Relaxed structures from a DFT study of an O vacancy near the interface of Al2O3 on Ga-terminated GaAs(001)

They can include metastable forms and reference structures, such as a clean host or a free molecule. Learned potentials proposed many of the starting structures, and made any amorphous part.

A reaction's end (Al56As48Ga56H4O94), relaxed in r2SCAN:
258
Lattice="11.3358 0 0 0 11.3358 0 -0.0466 0.1965 31.2178" pbc="T T T"
Ga 8.658 8.695 0.172
Ga 2.571 8.813 0.242
Ga 8.156 2.743 0.274
O 1.728 4.083 0.264
Ga 5.786 5.497 0.335
Ga 0.125 11.242 0.324
Ga 5.262 0.464 0.504
Ga 2.855 2.897 0.998
As 9.815 4.28 1.387
As 1.261 7.139 1.48
As 7.062 7.251 1.494
As 4.102 10.039 1.712
As 9.894 10.042 1.751
As 1.334 1.315 1.92
As 6.965 1.444 1.884
As 4.368 4.427 1.967
Ga 8.457 5.718 2.923
Ga 11.213 2.941 2.995
Ga 2.689 5.822 3.046
Ga 5.605 8.582 3.01
Ga 11.293 8.51 3.061
Ga 8.445 0.021 3.206
Ga 5.698 2.943 3.34
Ga 2.779 11.323 3.303
As 1.327 4.315 4.45
As 9.847 1.533 4.514
As 9.85 7.093 4.451
As 4.163 7.199 4.47
As 6.998 9.927 4.535
As 4.202 1.477 4.618
As 7.136 4.405 4.576
As 1.322 9.894 4.591
Ga 11.255 0.063 5.92
Ga 2.732 2.91 5.942
Ga 11.266 5.705 5.905
Ga 5.589 5.768 5.902
Ga 8.438 8.497 5.913
Ga 5.621 0.038 5.986
Ga 8.473 2.917 5.98
Ga 2.782 8.54 5.983
As 4.189 4.324 7.323
As 1.353 7.1 7.349
As 9.849 9.951 7.318
As 1.339 1.458 7.358
As 7.043 1.48 7.362
As 9.884 4.308 7.385
As 7.007 7.13 7.367
As 4.193 9.962 7.387
Ga 11.271 8.534 8.747
Ga 5.59 2.888 8.754
Ga 11.267 2.863 8.791
Ga 2.786 5.716 8.771
Ga 8.425 5.697 8.781
Ga 5.607 8.549 8.8
Ga 2.762 11.371 8.786
Ga 8.455 11.369 8.75
As 9.857 1.42 10.201
As 4.196 1.453 10.175
As 1.368 4.288 10.156
As 7.005 4.278 10.201
As 4.182 7.138 10.213
As 9.839 7.134 10.173
As 1.362 9.911 10.192
As 7.047 9.973 10.177
Ga 11.292 5.719 11.549
Ga 8.396 2.811 11.607
Ga 2.757 2.863 11.563
Ga 5.61 5.728 11.622
Ga 8.433 8.548 11.609
Ga 11.281 11.315 11.601
Ga 5.629 11.37 11.591
Ga 2.768 8.525 11.685
As 9.885 4.252 12.9
As 1.394 1.388 12.963
As 4.138 4.3 12.957
As 7 7.188 13.046
As 4.26 9.965 13.043
As 6.993 1.405 13.09
As 1.328 7.062 13.07
As 9.875 9.906 13.058
Ga 11.244 2.778 14.29
Ga 8.517 5.716 14.261
Ga 2.907 0.108 14.431
Ga 5.498 2.902 14.385
Ga 2.741 5.605 14.492
Ga 11.295 8.509 14.519
Ga 8.408 11.236 14.488
Ga 5.527 8.513 14.597
As 6.975 4.423 15.569
As 9.829 1.436 15.765
As 1.304 4.018 15.782
As 1.54 9.968 15.79
As 9.882 6.954 15.882
As 3.951 7.155 15.931
As 4.152 1.599 15.982
As 7.072 9.884 16.081
Ga 8.226 2.886 16.864
Ga 0.215 0.246 16.976
Ga 5.598 5.793 17.051
Ga 5.85 0.375 17.222
Ga 0.258 5.679 17.169
H 1.53 6.57 17.239
Ga 8.214 7.972 17.339
Ga 2.4 2.714 17.567
Ga 2.653 8.769 17.734
O 7.013 1.77 17.88
O 6.655 7.135 17.955
H 5.042 4.702 18.053
H 0.967 8.165 18.146
O 1.29 1.279 18.188
O 8.714 3.686 18.433
O 11.124 10.539 18.473
O 4.322 8.482 18.632
O 4.819 11.275 18.704
O 11.247 5.053 18.886
O 9.41 8.064 18.886
Al 11.024 8.858 18.888
O 2.805 3.91 18.958
O 2.359 10.104 19.243
Al 7.553 2.465 19.484
Al 5.807 7.648 19.527
Al 1.123 11.377 19.579
Al 10.028 3.89 19.666
Al 4.066 9.824 19.809
Al 4.365 4.105 20.033
Al 5.218 0.862 20.111
O 6.399 3.816 20.061
Al 1.364 4.786 20.087
O 4.883 6.106 20.18
O 1.848 6.671 20.235
O 6.928 0.803 20.335
O 9.124 2.35 20.329
O 0.331 3.194 20.368
O 7.323 6.942 20.409
O 6.064 9.346 20.436
Al 8.857 7.725 20.606
O 11.296 8.681 20.636
O 4.347 2.296 20.688
O 9.052 4.949 20.845
Al 7.245 5.222 20.8
O 10.902 11.336 20.82
O 1.864 0.938 21.021
Al 3.435 6.746 21.01
O 8.719 9.404 21.136
O 3.051 4.709 21.239
O 3.827 8.495 21.159
Al 7.319 10.545 21.21
O 4.304 11.083 21.197
Al 9.737 1.183 21.38
Al 0.561 7.128 21.402
O 0.307 5.345 21.629
Al 10.369 9.873 21.645
Al 0.898 2.252 21.691
Al 3.398 1.245 21.833
O 9.875 7.168 22.056
O 8.58 0.269 22.244
Al 5.018 9.306 22.26
Al 9.996 5.293 22.385
O 6.753 5.235 22.515
O 10.77 1.894 22.648
O 2.175 2.787 22.825
O 3.532 6.587 22.892
O 6.469 10.361 22.851
Al 2.966 4.534 23.01
O 1.045 7.72 23.018
O 6.034 7.903 23.031
O 6.674 2.136 23.264
O 9.018 3.888 23.312
Al 5.382 6.215 23.311
O 10.735 9.722 23.366
O 3.982 0.888 23.472
Al 7.227 3.825 23.502
O 4.617 4.407 23.601
O 3.719 9.437 23.61
Al 7.66 0.377 23.768
Al 10.645 7.647 23.837
Al 2.643 7.948 23.792
Al 9.839 2.499 24.026
O 10.64 5.849 24.023
Al 7.138 8.887 24.092
O 1.487 0.73 24.289
Al 5.337 1.648 24.283
Al 0.376 10.712 24.496
Al 3.075 10.929 24.467
Al 1.545 2.615 24.623
O 2.027 4.486 24.556
O 8.239 10.219 24.584
O 8.771 7.836 24.683
O 8.761 1.425 24.852
O 11.162 3.122 24.977
O 1.756 9.727 25.031
O 5.285 6.315 25.067
O 6.418 0.528 25.22
O 6.806 4.239 25.15
Al 4.992 4.485 25.392
Al 10.872 4.842 25.408
O 4.673 2.68 25.519
O 2.327 7.216 25.469
Al 9.48 9.41 25.512
O 11.016 8.189 25.583
O 6.105 8.979 25.621
O 10.602 10.806 25.845
O 3.984 11.422 25.949
Al 2.245 5.495 26.021
Al 1.331 8.489 26.237
O 9.386 5.152 26.334
Al 5.843 7.356 26.337
Al 7.791 1.173 26.431
O 2.03 2.338 26.384
Al 5.644 10.546 26.378
Al 8.956 7.12 26.508
Al 3.705 1.76 26.614
O 3.754 4.892 26.648
Al 7.595 4.591 26.708
O 0.627 5.27 26.746
O 7.33 6.525 26.808
O 7.922 2.807 27.047
O 8.87 8.929 27.103
O 6.679 0.174 27.62
O 4.611 7.248 27.59
Al 10.537 11.11 27.573
O 9.072 0.706 27.813
Al 0.863 2.318 27.782
O 6.054 4.545 27.804
O 2.086 9.03 27.763
O 4.826 9.853 27.852
O 0.704 0.573 28.029
O 10.675 3.18 27.996
O 9.938 6.933 28.003
Al 10.4 5.192 28.11
O 4.351 1.697 28.23
Al 4.513 5.552 28.27
Al 9.013 2.674 28.439
Al 3.745 8.551 28.396
O 11.005 9.715 28.52
O 8.635 4.531 28.765
Al 9.652 8.562 28.774
Al 4.83 11.328 28.779
Al 1.424 10.364 28.926
O 1.859 2.848 29.133
O 3.045 5.381 29.135
Al 7.69 11.466 29.229
Al 6.954 4.869 29.299
O 3.022 11.302 29.298
Al 3.135 1.729 29.547
O 0.106 5.359 29.589
O 5.69 6.047 29.741
O 8.422 9.849 29.721
Al 1.717 4.584 29.809
O 8.282 1.858 29.884
O 3.516 8.481 30.074
O 6.008 11.455 30.093
H 10.763 0.942 30.407
O 9.782 7.729 30.477
O 1.175 10.137 30.709
O 6.893 4.217 30.928
O 3.939 1.968 31.071
Ga 10.854 6.262 31.148

A reaction's end (Al56As48Ga56H2O94), relaxed in r2SCAN:
256
Lattice="11.3358 0 0 0 11.3358 0 -0.0466 0.1965 31.2178" pbc="T T T"
Ga 8.665 8.694 0.162
Ga 2.57 8.818 0.237
Ga 8.161 2.74 0.266
O 1.729 4.082 0.253
Ga 5.791 5.502 0.326
Ga 0.13 11.253 0.316
Ga 5.266 0.468 0.496
Ga 2.86 2.902 0.989
As 9.813 4.289 1.387
As 1.257 7.149 1.477
As 7.061 7.264 1.488
As 4.099 10.052 1.709
As 9.892 10.057 1.741
As 1.333 1.331 1.919
As 6.962 1.458 1.881
As 4.365 4.442 1.958
Ga 8.456 5.738 2.92
Ga 11.217 2.963 2.998
Ga 2.691 5.842 3.044
Ga 5.606 8.602 3.009
Ga 11.291 8.531 3.055
Ga 8.446 0.041 3.203
Ga 5.697 2.966 3.335
Ga 2.78 11.343 3.302
As 9.845 7.123 4.45
As 9.842 1.56 4.514
As 1.323 4.348 4.456
As 4.158 7.226 4.47
As 6.994 9.956 4.537
As 4.198 1.506 4.617
As 7.131 4.432 4.573
As 1.317 9.92 4.589
Ga 11.254 0.097 5.92
Ga 2.732 2.945 5.945
Ga 11.263 5.749 5.912
Ga 5.587 5.8 5.902
Ga 8.438 8.533 5.917
Ga 5.619 0.076 5.991
Ga 8.47 2.951 5.982
Ga 2.778 8.574 5.985
As 4.184 4.365 7.329
As 9.845 9.996 7.324
As 1.333 1.499 7.359
As 7.035 1.525 7.372
As 9.876 4.351 7.387
As 1.342 7.156 7.365
As 7.001 7.169 7.368
As 4.183 10.006 7.389
Ga 2.758 0.087 8.793
Ga 8.454 0.084 8.757
Ga 5.587 2.939 8.77
Ga 11.261 2.911 8.791
Ga 8.421 5.745 8.786
Ga 2.777 5.761 8.772
Ga 5.601 8.595 8.797
Ga 11.269 8.606 8.775
As 4.184 1.507 10.189
As 9.847 1.483 10.21
As 1.361 4.331 10.159
As 7.003 4.336 10.219
As 4.165 7.194 10.208
As 9.834 7.187 10.178
As 1.347 10.01 10.233
As 7.038 10.023 10.174
Ga 11.287 5.766 11.547
Ga 5.627 0.089 11.591
Ga 2.741 2.913 11.586
Ga 8.398 2.869 11.63
Ga 5.592 5.794 11.621
Ga 8.428 8.61 11.608
Ga 11.278 0.107 11.664
Ga 2.758 8.589 11.681
As 9.886 4.318 12.924
As 4.133 4.354 12.961
As 6.974 7.26 13.039
As 4.243 10.034 13.039
As 1.362 1.547 13.079
As 6.981 1.46 13.099
As 1.315 7.123 13.053
As 9.865 9.983 13.052
Ga 8.485 5.777 14.237
Ga 2.879 0.156 14.439
Ga 5.475 2.946 14.399
Ga 11.274 3.027 14.477
Ga 2.736 5.678 14.465
Ga 11.261 8.56 14.494
Ga 8.421 11.32 14.496
Ga 5.545 8.621 14.592
As 6.991 4.439 15.559
As 9.865 1.493 15.8
As 9.831 7.026 15.84
As 1.554 9.944 15.77
As 4.013 7.168 15.882
As 4.096 1.656 15.987
As 1.295 4.401 16.023
As 7.07 9.967 16.089
Ga 8.223 2.905 16.883
Ga 0.211 0.181 16.965
Ga 5.628 5.795 17.043
Ga 5.803 0.419 17.216
Ga 8.191 8.014 17.323
Ga 0.275 6.24 17.49
Ga 2.341 2.744 17.591
Ga 2.732 8.606 17.65
O 6.987 1.794 17.879
H 5.028 4.726 18.031
O 6.671 7.129 17.951
O 1.274 1.222 18.182
O 11.192 10.345 18.399
O 8.701 3.706 18.451
O 4.372 8.429 18.619
O 4.793 11.248 18.692
Al 11.09 8.634 18.765
O 11.268 5.097 18.945
O 9.382 8.02 18.863
O 2.821 3.88 19.002
O 2.348 9.972 19.202
Al 7.551 2.441 19.491
Al 5.831 7.614 19.534
Al 1.126 11.268 19.54
Al 10.037 3.883 19.663
Al 4.057 9.764 19.783
Al 5.218 0.807 20.109
O 6.393 3.781 20.079
Al 4.386 4.055 20.069
Al 1.388 4.742 20.12
O 4.91 6.061 20.194
O 6.93 0.764 20.313
O 9.142 2.309 20.298
O 0.345 3.162 20.341
O 1.879 6.612 20.25
O 7.335 6.905 20.414
O 6.087 9.313 20.433
Al 8.871 7.688 20.586
O -0.014 8.576 20.551
O 4.353 2.242 20.697
O 10.896 11.273 20.737
Al 7.247 5.19 20.809
O 9.058 4.912 20.86
O 1.862 0.865 20.996
Al 3.464 6.699 21.026
O 3.85 8.447 21.142
O 8.743 9.365 21.125
Al 7.341 10.508 21.2
O 4.297 11.023 21.183
Al 9.745 1.122 21.338
O 3.08 4.669 21.264
Al 0.577 7.066 21.4
Al 10.422 9.791 21.564
Al 0.906 2.197 21.655
O 0.335 5.285 21.665
Al 3.391 1.186 21.822
O 9.902 7.132 22.042
O 8.571 0.252 22.221
Al 5.03 9.276 22.242
Al 10.009 5.254 22.391
O 6.764 5.204 22.524
O 10.779 1.83 22.611
O 2.174 2.735 22.804
O 6.477 10.331 22.841
O 3.548 6.561 22.901
Al 2.976 4.482 23.02
O 1.057 7.684 23.005
O 6.044 7.872 23.027
O 6.68 2.109 23.259
O 9.033 3.847 23.308
Al 5.392 6.186 23.317
O 10.767 9.694 23.3
O 3.992 0.848 23.46
Al 7.241 3.792 23.506
O 4.626 4.374 23.608
O 3.73 9.404 23.595
Al 7.665 0.345 23.752
Al 10.654 7.618 23.82
Al 2.651 7.92 23.79
Al 9.851 2.445 23.993
O 10.64 5.823 24.026
Al 7.144 8.859 24.082
O 1.497 0.687 24.276
Al 5.342 1.617 24.273
Al 0.383 10.667 24.462
Al 3.085 10.892 24.456
Al 1.546 2.568 24.607
O 2.031 4.437 24.551
O 8.254 10.188 24.562
O 8.775 7.805 24.677
O 8.767 1.392 24.838
O 11.164 3.078 24.953
O 1.765 9.684 25.008
O 5.297 6.284 25.072
O 6.426 0.495 25.21
O 6.816 4.209 25.152
Al 5.003 4.453 25.397
Al 10.869 4.797 25.397
O 4.682 2.645 25.514
O 2.325 7.179 25.465
Al 9.482 9.38 25.506
O 11.021 8.173 25.562
O 6.115 8.955 25.617
O 10.613 10.775 25.819
O 3.988 11.389 25.941
Al 2.245 5.456 26.011
Al 1.336 8.461 26.228
O 9.389 5.124 26.328
Al 5.852 7.332 26.336
Al 7.796 1.148 26.418
O 2.033 2.304 26.372
Al 5.651 10.521 26.373
Al 8.96 7.091 26.498
Al 3.708 1.727 26.604
O 3.756 4.861 26.642
Al 7.601 4.564 26.71
O 0.627 5.227 26.734
O 7.336 6.5 26.813
O 7.924 2.779 27.04
O 8.872 8.905 27.095
Al 10.545 11.087 27.549
O 4.611 7.229 27.581
O 6.684 11.489 27.613
O 9.08 0.682 27.8
Al 0.867 2.298 27.77
O 6.052 4.522 27.799
O 2.09 9.013 27.751
O 4.833 9.832 27.851
O 0.706 0.552 28.017
O 10.677 3.159 27.987
O 9.949 6.913 27.989
Al 10.404 5.17 28.098
O 4.354 1.676 28.22
Al 4.511 5.532 28.259
Al 9.017 2.65 28.43
Al 3.746 8.532 28.391
O 11.01 9.695 28.504
O 8.632 4.511 28.75
Al 9.658 8.543 28.762
Al 4.833 11.31 28.775
Al 1.426 10.349 28.917
O 1.862 2.835 29.12
O 3.041 5.374 29.122
Al 7.694 11.451 29.22
Al 6.954 4.858 29.29
O 3.024 11.288 29.293
Al 3.138 1.716 29.537
O 0.103 5.343 29.581
O 5.689 6.037 29.73
O 8.426 9.837 29.711
Al 1.716 4.572 29.795
O 8.287 1.843 29.878
O 3.51 8.476 30.069
O 6.011 11.446 30.089
H 10.777 0.957 30.396
O 9.784 7.72 30.467
O 1.171 10.139 30.702
O 6.9 4.219 30.924
O 3.94 1.969 31.061
Ga 10.858 6.255 31.14

A reaction's end (Al56As48Ga56H4O94), relaxed in HSE06:
258
Lattice="11.3358 0 0 0 11.3358 0 -0.0466 0.1965 31.2178" pbc="T T T"
O 1.738 4.089 0.236
Ga 8.669 8.695 0.154
Ga 2.566 8.823 0.229
Ga 8.161 2.745 0.256
Ga 5.798 5.502 0.319
Ga 0.132 11.258 0.313
Ga 5.261 0.473 0.487
Ga 2.861 2.907 0.975
As 9.81 4.295 1.383
As 1.252 7.154 1.471
As 7.064 7.27 1.481
As 4.096 10.057 1.704
As 9.892 10.06 1.738
As 1.333 1.339 1.917
As 6.958 1.466 1.875
As 4.367 4.448 1.954
Ga 8.457 5.747 2.914
Ga 11.217 2.974 2.992
Ga 2.689 5.851 3.035
Ga 5.608 8.61 3
Ga 11.292 8.537 3.053
Ga 8.446 0.049 3.195
Ga 5.697 2.974 3.333
Ga 2.783 11.353 3.299
As 9.843 7.131 4.446
As 9.842 1.571 4.505
As 1.324 4.358 4.45
As 4.16 7.236 4.46
As 6.994 9.965 4.53
As 4.199 1.516 4.614
As 7.133 4.445 4.567
As 1.317 9.93 4.583
Ga 11.257 0.11 5.911
Ga 2.733 2.958 5.939
Ga 5.588 5.815 5.893
Ga 11.264 5.759 5.907
Ga 8.439 8.544 5.911
Ga 5.622 0.086 5.986
Ga 8.473 2.964 5.975
Ga 2.784 8.587 5.979
As 4.186 4.381 7.319
As 9.847 10.01 7.315
As 1.333 1.512 7.354
As 7.037 1.539 7.364
As 9.878 4.364 7.384
As 1.344 7.169 7.354
As 7.002 7.183 7.363
As 4.185 10.02 7.386
Ga 8.459 0.099 8.748
Ga 2.761 0.105 8.789
Ga 11.264 2.923 8.79
Ga 5.592 2.959 8.759
Ga 2.778 5.775 8.762
Ga 8.423 5.761 8.781
Ga 5.604 8.61 8.795
Ga 11.277 8.622 8.763
As 4.186 1.536 10.18
As 9.85 1.495 10.208
As 1.366 4.347 10.154
As 7.005 4.351 10.215
As 4.161 7.209 10.201
As 9.845 7.203 10.167
As 1.35 10.026 10.227
As 7.044 10.042 10.166
Ga 11.293 5.781 11.543
Ga 5.635 0.122 11.574
Ga 2.748 2.939 11.588
Ga 8.402 2.886 11.627
Ga 5.585 5.807 11.612
Ga 8.446 8.63 11.591
Ga 11.284 0.121 11.662
Ga 2.759 8.606 11.676
As 9.895 4.33 12.92
As 4.13 4.38 12.978
As 6.985 7.276 13.001
As 4.248 10.068 13.01
As 6.985 1.482 13.098
As 1.365 1.567 13.074
As 1.319 7.139 13.054
As 9.874 9.996 13.054
Ga 8.477 5.792 14.214
Ga 2.887 0.179 14.425
Ga 5.475 2.963 14.405
Ga 11.29 3.051 14.481
Ga 2.734 5.712 14.492
Ga 11.244 8.544 14.5
Ga 5.588 8.669 14.526
Ga 8.431 11.343 14.491
As 6.998 4.455 15.558
As 9.87 1.515 15.801
As 9.803 7.017 15.835
As 4.067 7.259 15.821
As 1.537 9.975 15.752
As 4.097 1.661 15.992
As 1.283 4.421 16.043
As 7.081 9.991 16.074
Ga 8.224 2.92 16.898
Ga 0.195 0.19 16.986
Ga 5.643 5.857 17.014
Ga 5.815 0.432 17.227
Ga 8.189 8.043 17.322
Ga 0.218 6.25 17.531
Ga 2.342 2.731 17.599
Ga 2.876 8.793 17.568
O 6.997 1.797 17.888
H 5.014 4.794 17.99
H 2.731 6.309 17.98
O 6.682 7.155 17.962
H 3.023 5.631 18.094
O 1.274 1.214 18.189
O 11.222 10.331 18.412
O 8.699 3.694 18.478
O 4.416 8.461 18.619
O 4.818 11.256 18.708
Al 11.088 8.611 18.763
O 9.361 8.049 18.869
O 2.846 3.793 19.049
O 11.269 5.056 18.965
O 2.396 9.986 19.172
Al 7.558 2.438 19.499
Al 5.837 7.608 19.549
Al 1.143 11.254 19.538
Al 10.034 3.866 19.692
Al 4.088 9.758 19.812
Al 5.234 0.797 20.135
O 6.379 3.772 20.085
Al 4.387 4.013 20.115
Al 1.368 4.725 20.164
O 4.91 6.056 20.21
O 6.942 0.754 20.326
O 9.145 2.293 20.311
O 1.867 6.589 20.301
O 0.344 3.142 20.375
O 7.338 6.896 20.423
O 6.09 9.307 20.464
Al 8.867 7.695 20.588
O -0.019 8.563 20.556
O 4.372 2.221 20.744
Al 7.234 5.183 20.818
O 10.902 11.263 20.752
O 9.042 4.895 20.877
O 1.87 0.842 21.005
Al 3.463 6.686 21.042
O 3.859 8.434 21.144
O 8.745 9.365 21.14
Al 7.344 10.503 21.225
O 4.306 11.011 21.198
O 3.08 4.651 21.286
Al 9.745 1.106 21.35
Al 0.556 7.051 21.42
Al 10.427 9.777 21.57
Al 0.905 2.162 21.673
O 0.311 5.27 21.682
Al 3.394 1.163 21.838
O 9.898 7.126 22.042
O 8.567 0.246 22.238
Al 5.039 9.252 22.258
Al 9.99 5.247 22.402
O 6.752 5.188 22.532
O 10.774 1.809 22.627
O 2.17 2.713 22.817
O 3.55 6.556 22.913
O 6.481 10.316 22.861
Al 2.977 4.46 23.038
O 1.05 7.673 23.017
O 6.048 7.86 23.048
O 6.675 2.099 23.279
O 9.024 3.837 23.322
Al 5.388 6.176 23.333
O 10.765 9.68 23.308
O 3.992 0.832 23.472
Al 7.233 3.782 23.519
O 4.623 4.372 23.627
O 3.726 9.39 23.596
Al 7.666 0.337 23.769
Al 10.652 7.614 23.827
Al 2.644 7.91 23.795
Al 9.843 2.435 23.999
O 10.623 5.82 24.031
Al 7.144 8.855 24.099
O 1.496 0.666 24.279
Al 5.34 1.602 24.288
Al 0.384 10.647 24.468
Al 3.086 10.877 24.46
Al 1.536 2.55 24.611
O 2.022 4.42 24.555
O 8.254 10.181 24.58
O 8.777 7.803 24.687
O 8.764 1.383 24.849
O 11.158 3.069 24.954
O 1.77 9.669 25.006
O 5.303 6.275 25.085
O 6.427 0.485 25.222
O 6.816 4.202 25.163
Al 5.008 4.446 25.412
Al 10.865 4.788 25.394
O 4.676 2.636 25.519
O 2.317 7.168 25.468
Al 9.487 9.37 25.511
O 11.023 8.169 25.566
O 6.118 8.946 25.631
O 10.617 10.764 25.825
O 3.992 11.38 25.94
Al 2.239 5.445 26.009
Al 1.335 8.453 26.228
O 9.391 5.119 26.33
Al 5.857 7.323 26.345
Al 7.794 1.139 26.424
O 2.024 2.284 26.372
Al 5.653 10.513 26.38
Al 8.962 7.086 26.502
Al 3.701 1.714 26.601
O 3.75 4.859 26.639
Al 7.605 4.559 26.718
O 0.622 5.216 26.728
O 7.342 6.495 26.821
O 7.917 2.769 27.042
O 8.88 8.896 27.1
O 4.611 7.23 27.584
Al 10.538 11.075 27.553
O 6.683 11.483 27.617
O 2.087 9.011 27.747
O 9.076 0.674 27.799
Al 0.858 2.288 27.771
O 6.04 4.522 27.789
O 4.831 9.831 27.853
O 0.695 0.546 28.022
O 10.671 3.152 27.988
O 9.952 6.905 27.988
Al 10.401 5.162 28.087
O 4.348 1.668 28.215
Al 4.501 5.534 28.253
Al 9.011 2.647 28.425
Al 3.742 8.534 28.388
O 11.011 9.688 28.507
O 8.615 4.506 28.729
Al 9.663 8.535 28.761
Al 4.831 11.309 28.771
Al 1.424 10.346 28.914
O 1.86 2.829 29.112
O 3.024 5.375 29.1
Al 7.693 11.45 29.217
Al 6.941 4.854 29.277
O 3.022 11.285 29.283
Al 3.133 1.709 29.528
O 0.094 5.333 29.574
O 5.676 6.022 29.725
O 8.425 9.839 29.711
Al 1.71 4.569 29.78
O 8.291 1.843 29.875
O 3.5 8.478 30.062
O 6.009 11.449 30.084
H 10.773 0.969 30.398
O 9.783 7.718 30.461
O 1.174 10.149 30.698
O 6.91 4.229 30.914
O 3.93 1.965 31.051
Ga 10.858 6.252 31.13
